Relaxed structures from a DFT study of Zr on In's site at the I1 stacking fault on (0001) in InN (P63mc)

They can include metastable forms and reference structures, such as a clean host or a free molecule. Learned potentials proposed many of the starting structures, and made any amorphous part.

A guest at one site (In107N108Zr, charge +1), relaxed in r2SCAN:
216
Lattice="10.6427 -6.1446 0 0 12.2892 0 -1.7738 1.0241 25.7689" pbc="T T T"
N 5.321 -3.073 2.165
N 8.869 -3.073 2.166
N 0 0 2.167
N 3.547 0 2.167
N 7.095 -0.001 2.166
N 1.773 3.072 2.168
N 5.32 3.071 2.167
N 8.868 3.072 2.165
N 0 6.143 2.166
N 3.546 6.143 2.167
N 7.094 6.144 2.165
N 1.773 9.217 2.165
In 7.095 -4.097 2.85
In -0.001 8.192 2.85
In 1.773 -1.024 2.851
In 5.321 -1.025 2.85
In 8.869 -1.025 2.851
In 0 2.048 2.854
In 3.547 2.048 2.854
In 7.095 2.048 2.85
In 1.773 5.12 2.854
In 5.321 5.12 2.851
In 8.868 5.12 2.85
In 3.547 8.192 2.85
N 7.095 -4.096 5.025
N 1.773 -1.024 5.027
N 5.32 -1.025 5.025
N 8.869 -1.025 5.027
N 0.001 2.048 5.032
N 3.546 2.048 5.032
N 7.094 2.048 5.025
N 1.773 5.119 5.032
N 5.321 5.12 5.027
N 8.869 5.12 5.025
N -0.001 8.192 5.025
N 3.547 8.192 5.025
In 5.321 -3.073 5.706
In 8.867 -3.072 5.708
In 3.547 -0.002 5.708
In 7.094 0 5.706
In 1.773 3.072 5.713
In 5.323 3.072 5.709
In 8.868 3.072 5.706
In -0.002 6.145 5.708
In 3.548 6.145 5.708
In 7.095 6.144 5.706
In 1.773 9.216 5.706
In -0.001 12.287 5.708
N 5.321 -3.073 7.882
N 8.868 -3.074 7.889
N 3.549 -0.001 7.889
N 7.096 -0.001 7.881
N 1.773 3.072 7.903
N 5.322 3.071 7.889
N 8.868 3.072 7.882
N 0 6.145 7.889
N 3.546 6.145 7.889
N 7.093 6.143 7.881
N 1.773 9.218 7.881
N -0.002 12.289 7.889
In 5.326 -1.027 8.565
In 8.867 -1.023 8.567
In -0.01 2.042 8.552
In 3.557 2.042 8.552
In 7.099 2.045 8.565
In 1.773 5.131 8.553
In 5.323 5.121 8.567
In 8.864 5.118 8.565
In 0 8.197 8.566
In 3.547 8.197 8.565
In 7.091 8.189 8.565
In 1.773 11.262 8.567
N 7.099 -4.099 10.739
N 1.773 -1.02 10.739
N 5.321 -1.021 10.738
N 8.872 -1.027 10.739
N 7.091 2.046 10.739
N 5.317 5.118 10.74
N 8.869 5.124 10.739
N 0.003 8.19 10.739
N 3.544 8.19 10.739
N 0.055 2.08 10.765
N 3.492 2.08 10.765
N 1.773 5.056 10.765
In 5.321 -3.073 11.437
In 8.852 -3.068 11.44
In 3.551 -0.017 11.44
In 7.096 -0.001 11.439
Zr 1.774 3.072 11.415
In 5.337 3.077 11.44
In 8.868 3.072 11.437
In 7.093 6.143 11.44
In -0.013 6.156 11.44
In 3.56 6.156 11.44
In 1.774 9.218 11.44
In -0.004 12.272 11.44
N 1.774 3.072 13.51
N 5.321 -3.073 13.608
N 8.871 -3.076 13.607
N -0.002 0.003 13.607
N 3.549 0.004 13.607
N 7.098 -0.002 13.61
N 5.318 3.068 13.607
N 8.869 3.072 13.608
N 0.004 6.144 13.607
N 3.543 6.144 13.607
N 7.091 6.142 13.61
N 1.774 9.22 13.61
In 3.549 -2.049 14.317
In 7.094 -2.049 14.317
In 1.773 1.012 14.313
In 5.327 1.02 14.318
In 8.868 1.025 14.317
In -0.01 4.102 14.313
In 3.558 4.102 14.313
In 7.096 4.095 14.317
In 1.773 7.175 14.318
In 5.321 7.17 14.317
In 8.863 7.165 14.318
In -0.002 10.24 14.317
N 3.547 -2.047 16.479
N 7.096 -2.05 16.479
N 1.773 1.031 16.467
N 5.321 1.023 16.479
N 8.87 1.023 16.479
N 0.005 4.092 16.467
N 3.541 4.092 16.467
N 7.093 4.095 16.479
N 1.773 7.169 16.479
N 5.319 7.167 16.479
N 8.868 7.168 16.479
N -0.001 10.242 16.479
In 5.321 -3.073 17.18
In 8.869 -3.074 17.177
In -0.001 0.001 17.178
In 3.547 0.001 17.178
In 7.096 -0.001 17.18
In 1.773 3.072 17.186
In 5.32 3.071 17.178
In 8.868 3.072 17.18
In 0.001 6.144 17.177
In 3.546 6.144 17.178
In 7.094 6.144 17.18
In 1.773 9.218 17.18
N 5.321 -3.073 19.344
N 8.87 -3.072 19.341
N 0.001 0.001 19.341
N 3.545 0.001 19.341
N 7.094 0 19.344
N 1.773 3.072 19.345
N 5.319 3.073 19.341
N 8.868 3.072 19.344
N 0 6.142 19.341
N 3.547 6.142 19.341
N 7.095 6.144 19.344
N 1.773 9.216 19.344
In 8.869 -5.121 20.04
In 3.547 -2.048 20.041
In 7.095 -2.049 20.041
In 1.773 1.023 20.045
In 5.32 1.024 20.04
In 8.869 1.023 20.041
In -0.001 4.096 20.044
In 3.547 4.096 20.045
In 7.094 4.096 20.041
In 1.773 7.168 20.04
In 5.32 7.168 20.041
In -0.001 10.241 20.041
N 8.869 -5.121 22.207
N 3.547 -2.048 22.208
N 7.095 -2.049 22.208
N 1.773 1.024 22.21
N 5.321 1.024 22.207
N 8.869 1.023 22.208
N -0.001 4.096 22.21
N 3.547 4.096 22.21
N 7.094 4.096 22.208
N 1.773 7.168 22.207
N 5.32 7.168 22.208
N -0.001 10.241 22.208
In 5.321 -3.073 22.901
In 8.868 -3.073 22.903
In -0.001 0 22.903
In 3.547 0 22.903
In 7.095 -0.001 22.901
In 1.773 3.072 22.905
In 5.321 3.072 22.903
In 8.868 3.072 22.902
In 0 6.144 22.903
In 3.547 6.145 22.903
In 7.095 6.144 22.901
In 1.773 9.216 22.901
N 5.321 -3.073 25.072
N 8.869 -3.073 25.073
N -0.001 0 25.073
N 3.547 0 25.073
N 7.095 -0.001 25.072
N 1.773 3.072 25.074
N 5.321 3.072 25.073
N 8.869 3.071 25.072
N 0 6.144 25.073
N 3.547 6.144 25.073
N 7.095 6.144 25.071
N 1.773 9.216 25.071
In 8.868 -5.121 25.763
In 3.547 -2.049 25.761
In 7.095 -2.049 25.762
In 1.773 1.024 25.763
In 5.321 1.023 25.762
In -0.001 4.096 25.764
In 3.547 4.096 25.763
In 7.095 4.096 25.761
In -1.774 7.168 25.762
In 1.773 7.168 25.763
In 5.321 7.168 25.762
In -0.001 10.24 25.761

A guest at one site (In107N108Zr, charge +1), relaxed in r2SCAN:
216
Lattice="10.6427 -6.1446 0 0 12.2892 0 -1.7738 1.0241 25.7689" pbc="T T T"
N 5.321 -3.073 2.164
N 8.869 -3.073 2.164
N 0 0 2.164
N 3.547 0 2.165
N 7.095 0 2.164
N 1.774 3.072 2.164
N 5.321 3.072 2.165
N 8.869 3.072 2.163
N 0 6.144 2.163
N 3.548 6.144 2.163
N 7.095 6.144 2.163
N 1.774 9.217 2.165
In 7.095 -4.097 2.853
In 1.774 -1.024 2.854
In 5.321 -1.024 2.854
In 8.869 -1.024 2.853
In 0 2.048 2.854
In 3.548 2.048 2.854
In 7.096 2.048 2.854
In 1.774 5.12 2.853
In 5.322 5.121 2.853
In 8.869 5.12 2.853
In 0 8.193 2.853
In 3.548 8.192 2.854
N 7.095 -4.096 5.026
N 1.774 -1.024 5.027
N 5.321 -1.024 5.026
N 8.869 -1.024 5.026
N 0 2.048 5.027
N 3.547 2.048 5.027
N 7.096 2.048 5.026
N 1.774 5.12 5.025
N 5.322 5.121 5.026
N 8.87 5.121 5.025
N 0 8.193 5.026
N 3.548 8.193 5.026
In 5.321 -3.072 5.711
In 8.869 -3.072 5.71
In 0 0 5.712
In 3.548 0 5.712
In 7.095 0 5.711
In 1.774 3.073 5.712
In 5.322 3.073 5.71
In 8.869 3.073 5.711
In 0 6.144 5.711
In 3.547 6.144 5.711
In 7.096 6.145 5.711
In 1.774 9.217 5.71
N 5.321 -3.071 7.886
N 8.869 -3.072 7.885
N 0 0 7.888
N 3.547 0 7.888
N 7.094 0 7.886
N 1.774 3.072 7.888
N 5.321 3.072 7.885
N 8.869 3.074 7.886
N 0.001 6.144 7.886
N 3.547 6.144 7.886
N 7.096 6.144 7.886
N 1.774 9.217 7.885
In 7.095 -4.096 8.566
In 1.774 -1.025 8.566
In 5.321 -1.024 8.569
In 8.869 -1.024 8.566
In -0.001 2.049 8.566
In 3.549 2.049 8.566
In 7.096 2.049 8.566
In 1.774 5.12 8.569
In 5.322 5.121 8.566
In 8.869 5.121 8.569
In 0 8.192 8.566
In 3.548 8.192 8.566
N 7.094 -4.095 10.741
N 1.774 -1.025 10.748
N 8.867 -1.023 10.741
N 0 2.049 10.748
N 3.549 2.049 10.748
N 7.097 2.05 10.741
N 5.324 5.121 10.741
N 0.001 8.191 10.741
N 3.547 8.191 10.741
N 5.317 -1.021 10.75
N 1.774 5.115 10.75
N 8.874 5.123 10.75
In 8.864 -3.069 11.427
In 0 0 11.417
In 3.548 0 11.417
In 7.096 0.003 11.428
In 1.774 3.073 11.417
In 5.327 3.075 11.427
In 8.871 3.07 11.428
In -0.003 6.144 11.428
In 3.551 6.144 11.428
In 7.094 6.147 11.428
In 1.774 9.211 11.427
In 5.32 9.214 11.428
N 5.318 -3.068 13.608
N 8.87 -3.073 13.607
N 0.062 0.035 13.641
N 3.485 0.036 13.641
N 7.09 0 13.608
N 1.774 3 13.641
N 5.32 3.071 13.607
N 8.872 3.076 13.608
N 0.002 6.139 13.608
N 3.546 6.139 13.608
N 7.101 6.145 13.608
N 1.774 9.218 13.607
In 7.094 -2.048 14.311
Zr 1.774 1.024 14.318
In 5.335 1.03 14.313
In 8.869 1.024 14.309
In -0.013 4.105 14.313
In 3.56 4.105 14.313
In 7.096 4.097 14.311
In 1.774 7.167 14.311
In 5.321 7.168 14.309
In 8.855 7.175 14.313
In -0.001 10.225 14.313
In 3.549 10.225 14.313
N 1.774 1.023 16.4
N 8.873 -5.121 16.475
N 3.545 -2.046 16.475
N 7.094 -2.049 16.476
N 5.318 1.024 16.475
N 8.869 1.023 16.474
N 0.002 4.092 16.475
N 3.546 4.092 16.475
N 7.096 4.096 16.476
N 1.774 7.167 16.476
N 5.321 7.168 16.474
N 0.002 10.243 16.475
In 5.323 -3.074 17.177
In 8.866 -3.071 17.178
In 3.561 -0.009 17.185
In 7.097 -0.001 17.177
In 1.774 3.088 17.185
In 5.325 3.074 17.178
In 8.867 3.07 17.177
In -0.001 6.146 17.177
In 3.548 6.146 17.177
In 7.093 6.143 17.177
In 1.774 9.212 17.178
In -0.014 12.281 17.186
N 5.32 -3.072 19.34
N 8.869 -3.073 19.34
N 0.005 0.002 19.337
N 3.542 0.002 19.337
N 7.094 0 19.34
N 1.774 3.066 19.337
N 5.321 3.072 19.34
N 8.87 3.073 19.34
N 0 6.143 19.34
N 3.547 6.143 19.34
N 7.097 6.145 19.34
N 1.774 9.217 19.34
In 8.868 -5.12 20.042
In 7.094 -2.048 20.041
In 5.323 1.025 20.042
In 8.869 1.023 20.04
In -0.002 4.096 20.042
In 3.549 4.096 20.042
In 7.096 4.096 20.041
In 1.774 7.167 20.041
In 5.321 7.168 20.04
In 0.001 10.239 20.042
In 3.547 10.239 20.042
In 1.774 1.024 20.052
N 8.87 -5.122 22.205
N 3.547 -2.047 22.205
N 7.095 -2.049 22.205
N 1.774 1.024 22.211
N 5.32 1.023 22.205
N 8.869 1.024 22.205
N 0.001 4.095 22.205
N 3.546 4.095 22.205
N 7.095 4.096 22.205
N 1.774 7.168 22.205
N 5.321 7.168 22.205
N 0 10.242 22.205
In 5.322 -3.073 22.903
In 8.869 -3.073 22.903
In 3.549 -0.001 22.907
In 7.095 -0.001 22.903
In 1.774 3.073 22.907
In 5.321 3.072 22.903
In 8.869 3.072 22.903
In 0 6.144 22.902
In 3.548 6.144 22.903
In 7.095 6.144 22.903
In 1.774 9.217 22.903
In -0.001 12.288 22.907
N 5.321 -3.072 25.069
N 8.869 -3.073 25.069
N 0 0 25.072
N 3.548 0 25.072
N 7.095 0 25.069
N 1.774 3.072 25.072
N 5.321 3.072 25.069
N 8.869 3.072 25.069
N 0 6.144 25.069
N 3.548 6.144 25.069
N 7.096 6.145 25.069
N 1.774 9.217 25.069
In 3.548 -2.049 25.764
In 7.095 -2.048 25.763
In -1.774 1.024 25.764
In 1.774 1.024 25.765
In 5.322 1.024 25.764
In 0 4.096 25.764
In 3.548 4.096 25.764
In 7.095 4.096 25.763
In -1.774 7.168 25.763
In 1.774 7.168 25.763
In 5.321 7.168 25.763
In 0 10.24 25.764

A guest at one site (In107N108Zr, charge +1), relaxed in r2SCAN:
216
Lattice="10.6427 -6.1446 0 0 12.2892 0 -1.7738 1.0241 25.7689" pbc="T T T"
N 5.322 -3.072 2.163
N 8.87 -3.073 2.163
N 0.001 0 2.165
N 3.548 0.001 2.17
N 7.095 0 2.165
N 1.775 3.071 2.17
N 5.32 3.071 2.17
N 8.868 3.071 2.163
N 0.001 6.144 2.163
N 3.548 6.144 2.165
N 7.094 6.144 2.163
N 1.774 9.218 2.163
In 7.095 -4.097 2.844
In 5.323 -1.025 2.846
In 8.87 -1.025 2.843
In -0.001 2.048 2.846
In 7.097 2.048 2.846
In 1.774 5.122 2.846
In 5.322 5.122 2.846
In 8.868 5.12 2.843
In 0 8.193 2.844
In 3.548 8.193 2.843
In 1.773 11.264 2.846
In 3.548 2.048 2.852
N 7.095 -4.097 5.019
N 1.775 -1.025 5.027
N 5.321 -1.025 5.027
N 8.868 -1.024 5.018
N 0 2.049 5.027
N 3.548 2.048 5.043
N 7.096 2.049 5.027
N 1.773 5.12 5.027
N 5.323 5.12 5.027
N 8.87 5.121 5.018
N 0 8.193 5.019
N 3.548 8.191 5.018
In 8.865 -3.07 5.703
In 3.548 -0.011 5.692
In 7.097 -0.001 5.704
In 1.765 3.077 5.692
In 5.331 3.077 5.692
In 8.873 3.075 5.703
In -0.004 6.147 5.703
In 3.548 6.147 5.704
In 7.1 6.147 5.703
In 1.774 9.212 5.703
In 5.321 9.212 5.702
In -0.002 12.288 5.704
N 5.319 -3.07 7.876
N 8.872 -3.071 7.876
N 0.002 0.001 7.877
N 7.093 0.001 7.877
N 3.548 0.062 7.905
N 1.828 3.041 7.906
N 5.267 3.041 7.906
N 8.865 3.073 7.876
N 0.001 6.141 7.876
N 3.548 6.142 7.877
N 7.095 6.141 7.876
N 1.777 9.219 7.876
In 7.095 -4.097 8.571
In 5.335 -1.036 8.574
In 8.869 -1.024 8.574
In -0.017 2.042 8.574
Zr 3.548 2.048 8.556
In 7.112 2.042 8.574
In 1.771 5.138 8.574
In 5.325 5.138 8.574
In 8.869 5.121 8.574
In 0 8.193 8.571
In 3.548 8.193 8.574
In 1.76 11.253 8.574
N 3.548 2.048 10.641
N 7.095 -4.096 10.737
N 1.775 -1.021 10.736
N 5.32 -1.021 10.736
N 8.87 -1.025 10.739
N 0.003 2.048 10.736
N 7.092 2.048 10.736
N 1.776 5.118 10.736
N 5.319 5.118 10.736
N 8.868 5.12 10.739
N 0 8.193 10.737
N 3.548 8.194 10.739
In 8.867 -3.072 11.442
In 3.548 -0.013 11.442
In 7.099 -0.002 11.443
In 1.763 3.079 11.442
In 5.332 3.079 11.442
In 8.871 3.073 11.442
In -0.001 6.146 11.442
In 3.548 6.148 11.443
In 7.096 6.146 11.442
In 1.773 9.215 11.442
In 5.322 9.215 11.442
In -0.003 12.287 11.443
N 5.322 -3.069 13.611
N 8.871 -3.074 13.611
N -0.001 -0.001 13.611
N 3.548 0.008 13.601
N 7.096 -0.001 13.611
N 1.781 3.068 13.601
N 5.314 3.068 13.601
N 8.867 3.07 13.611
N 0.003 6.144 13.611
N 3.548 6.146 13.611
N 7.092 6.143 13.611
N 1.773 9.22 13.611
In 3.547 -2.046 14.315
In 7.097 -2.049 14.318
In 1.771 1.022 14.318
In 5.324 1.022 14.318
In 8.871 1.022 14.318
In 0.002 4.095 14.315
In 3.547 4.1 14.318
In 7.093 4.095 14.315
In 1.774 7.171 14.318
In 5.321 7.171 14.318
In 8.867 7.167 14.318
In -0.002 10.24 14.318
N 3.547 -2.046 16.478
N 7.096 -2.048 16.482
N 1.774 1.024 16.48
N 5.321 1.024 16.48
N 8.869 1.023 16.482
N 0.002 4.095 16.478
N 3.547 4.096 16.48
N 7.093 4.095 16.478
N 1.774 7.169 16.482
N 5.321 7.169 16.482
N 8.868 7.168 16.482
N -0.001 10.241 16.482
In 5.321 -3.071 17.179
In 8.87 -3.073 17.178
In -0.001 0 17.179
In 3.547 0.001 17.181
In 7.095 0 17.18
In 1.774 3.072 17.181
In 5.321 3.072 17.181
In 8.868 3.072 17.178
In 0.001 6.144 17.178
In 3.547 6.145 17.179
In 7.094 6.144 17.178
In 1.774 9.218 17.178
N 5.321 -3.072 19.346
N 8.87 -3.072 19.345
N 0 0 19.346
N 3.547 0 19.347
N 7.095 0 19.346
N 1.774 3.072 19.347
N 5.321 3.072 19.347
N 8.868 3.072 19.346
N 0 6.144 19.345
N 3.547 6.144 19.346
N 7.095 6.144 19.345
N 1.774 9.217 19.345
In 8.869 -5.121 20.04
In 3.547 -2.048 20.041
In 7.095 -2.049 20.04
In 1.773 1.024 20.041
In 5.321 1.024 20.041
In 8.869 1.024 20.04
In 0 4.096 20.041
In 3.547 4.096 20.041
In 7.095 4.096 20.041
In 1.774 7.169 20.04
In 5.321 7.169 20.04
In 0 10.241 20.04
N 8.869 -5.121 22.21
N 3.547 -2.048 22.21
N 7.096 -2.049 22.209
N 1.774 1.024 22.211
N 5.321 1.024 22.211
N 8.869 1.023 22.209
N 0 4.096 22.21
N 3.547 4.096 22.211
N 7.095 4.096 22.21
N 1.774 7.168 22.21
N 5.321 7.168 22.209
N 0 10.241 22.209
In 5.322 -3.072 22.899
In 8.869 -3.072 22.9
In 0 0 22.9
In 3.547 0 22.901
In 7.095 0 22.899
In 1.774 3.072 22.902
In 5.321 3.072 22.901
In 8.869 3.072 22.899
In 0 6.144 22.9
In 3.547 6.144 22.9
In 7.095 6.145 22.899
In 1.774 9.216 22.899
N 5.322 -3.072 25.071
N 8.87 -3.072 25.073
N 0.001 0.001 25.073
N 3.547 0.001 25.073
N 7.095 0 25.072
N 1.774 3.072 25.075
N 5.32 3.073 25.073
N 8.869 3.072 25.071
N 0 6.143 25.073
N 3.547 6.143 25.073
N 7.096 6.145 25.072
N 1.774 9.216 25.072
In 3.548 -2.048 25.756
In 7.095 -2.049 25.756
In -1.773 1.024 25.758
In 1.774 1.024 25.761
In 5.321 1.024 25.758
In 0 4.096 25.761
In 3.547 4.096 25.761
In 7.095 4.096 25.756
In -1.773 7.168 25.756
In 1.774 7.168 25.758
In 5.321 7.168 25.756
In 0 10.241 25.757

A guest at one site (In107N108Zr, charge +1), relaxed in r2SCAN:
216
Lattice="10.6427 -6.1446 0 0 12.2892 0 -1.7738 1.0241 25.7689" pbc="T T T"
In 3.549 -0.001 -0.001
In 1.774 3.073 -0.001
In 5.324 3.073 0
N 5.323 -3.072 2.162
N 8.871 -3.072 2.162
N 0.002 0 2.162
N 3.549 0 2.165
N 7.097 0 2.162
N 1.775 3.072 2.164
N 5.323 3.072 2.165
N 8.87 3.072 2.162
N 0.002 6.144 2.162
N 3.549 6.144 2.162
N 7.096 6.144 2.162
N 1.775 9.217 2.162
In 7.097 -4.096 2.856
In 1.775 -1.024 2.857
In 5.323 -1.024 2.857
In 8.871 -1.024 2.856
In 0.001 2.048 2.857
In 3.549 2.048 2.858
In 7.097 2.048 2.857
In 1.775 5.121 2.857
In 5.323 5.121 2.857
In 8.871 5.121 2.856
In 0.002 8.193 2.856
In 3.549 8.193 2.856
N 7.097 -4.096 5.025
N 1.775 -1.024 5.027
N 5.323 -1.024 5.027
N 8.871 -1.024 5.026
N 0.002 2.048 5.026
N 3.549 2.048 5.027
N 7.097 2.048 5.027
N 1.775 5.12 5.026
N 5.323 5.12 5.027
N 8.871 5.121 5.025
N 0.002 8.192 5.025
N 3.549 8.192 5.025
In 5.323 -3.073 5.715
In 8.871 -3.072 5.716
In 0.001 0 5.716
In 3.549 0 5.716
In 7.097 0 5.716
In 1.775 3.072 5.718
In 5.322 3.072 5.716
In 8.871 3.072 5.715
In 0.002 6.144 5.716
In 3.549 6.144 5.716
In 7.097 6.145 5.715
In 1.775 9.217 5.715
N 5.322 -3.073 7.887
N 8.871 -3.073 7.888
N 0.001 0.001 7.889
N 3.548 0.001 7.889
N 7.096 0 7.888
N 1.775 3.072 7.89
N 5.321 3.072 7.889
N 8.87 3.072 7.887
N 0.002 6.143 7.888
N 3.548 6.143 7.888
N 7.096 6.144 7.887
N 1.775 9.217 7.888
In 7.097 -4.096 8.572
In 1.775 -1.024 8.573
In 5.322 -1.024 8.572
In 8.87 -1.024 8.573
In 0.001 2.048 8.577
In 3.548 2.048 8.577
In 7.096 2.048 8.572
In 1.775 5.12 8.577
In 5.322 5.12 8.573
In 8.87 5.12 8.572
In 0.001 8.192 8.572
In 3.549 8.192 8.572
N 7.096 -4.096 10.747
N 1.774 -1.025 10.748
N 5.32 -1.024 10.747
N 8.869 -1.025 10.748
N 7.094 2.049 10.747
N 5.321 5.12 10.748
N 8.87 5.12 10.747
N 0 8.19 10.747
N 3.548 8.191 10.747
N 0.001 2.048 10.754
N 3.546 2.048 10.754
N 1.774 5.118 10.754
In 5.321 -3.073 11.431
In 8.868 -3.072 11.433
In 3.547 -0.002 11.434
In 7.094 0 11.43
In 1.774 3.072 11.44
In 5.322 3.072 11.434
In 8.869 3.071 11.431
In -0.002 6.144 11.434
In 3.549 6.144 11.434
In 7.096 6.144 11.43
In 1.774 9.215 11.43
In 0 12.287 11.433
N 5.321 -3.073 13.613
N 8.868 -3.071 13.621
N 3.545 -0.002 13.621
N 7.093 0 13.612
N 1.773 3.072 13.637
N 5.321 3.073 13.621
N 8.868 3.072 13.613
N -0.003 6.143 13.621
N 3.549 6.143 13.621
N 7.096 6.145 13.612
N 1.773 9.214 13.612
N 0.001 12.287 13.621
In 7.09 -2.046 14.303
In 1.773 1.013 14.294
In 5.322 1.022 14.304
In 8.863 1.026 14.303
In -0.01 4.1 14.294
In 3.556 4.101 14.294
In 7.099 4.099 14.303
In 1.773 7.17 14.304
In 5.326 7.17 14.303
In 8.867 7.167 14.304
In 0 10.235 14.303
In 3.546 10.235 14.303
N 8.87 -5.12 16.476
N 7.097 -2.048 16.476
N 5.317 1.024 16.476
N 8.868 1.019 16.476
N 1.772 1.086 16.506
N 0.053 4.064 16.506
N 3.492 4.064 16.506
N 7.09 4.097 16.476
N 1.772 7.165 16.476
N 5.319 7.164 16.476
N 0.001 10.243 16.476
N 3.543 10.242 16.476
In 8.851 -3.079 17.174
In 3.559 -0.013 17.174
In 7.093 -0.001 17.174
Zr 1.773 3.071 17.158
In 5.337 3.065 17.174
In 8.868 3.071 17.171
In 7.094 6.144 17.174
In -0.005 6.161 17.174
In 3.549 6.161 17.174
In 1.772 9.215 17.174
In 5.32 9.216 17.171
In -0.015 12.277 17.174
N 1.773 3.072 19.242
N 5.32 -3.073 19.336
N 8.871 -3.073 19.336
N 0.001 0.002 19.336
N 3.545 0.002 19.336
N 7.095 -0.001 19.338
N 5.317 3.072 19.336
N 8.868 3.072 19.336
N 0.001 6.141 19.336
N 3.545 6.141 19.336
N 7.094 6.144 19.338
N 1.773 9.217 19.338
In 7.092 -2.048 20.039
In 1.773 1.011 20.04
In 5.324 1.022 20.04
In 8.867 1.025 20.039
In -0.012 4.102 20.04
In 3.558 4.102 20.041
In 7.096 4.097 20.039
In 1.773 7.172 20.04
In 5.322 7.17 20.039
In 8.865 7.166 20.04
In -0.001 10.239 20.039
In 3.547 10.239 20.039
N 8.87 -5.12 22.201
N 3.548 -2.047 22.202
N 7.097 -2.049 22.202
N 1.774 1.032 22.194
N 5.321 1.024 22.201
N 8.87 1.023 22.202
N 0.007 4.093 22.193
N 3.542 4.093 22.194
N 7.094 4.096 22.202
N 1.774 7.168 22.202
N 5.321 7.168 22.202
N 0.001 10.243 22.202
In 5.322 -3.072 22.902
In 8.869 -3.073 22.901
In 0 0.001 22.902
In 3.549 0 22.902
In 7.096 0 22.902
In 1.774 3.072 22.912
In 5.322 3.072 22.902
In 8.869 3.072 22.902
In 0.001 6.145 22.902
In 3.547 6.145 22.902
In 7.095 6.144 22.902
In 1.774 9.217 22.903
N 5.323 -3.072 25.067
N 8.872 -3.071 25.065
N 0.003 0.001 25.065
N 3.547 0.001 25.065
N 7.096 0.001 25.067
N 1.775 3.073 25.071
N 5.321 3.073 25.065
N 8.87 3.073 25.067
N 0.002 6.143 25.065
N 3.549 6.143 25.065
N 7.097 6.145 25.067
N 1.775 9.217 25.067
In 3.549 -2.048 25.764
In 7.097 -2.048 25.764
In -1.772 1.025 25.764
In 5.322 1.025 25.764
In 7.096 4.097 25.764
In -1.772 7.169 25.764
In 1.775 7.168 25.764
In 5.323 7.169 25.764
In 0.001 10.241 25.764
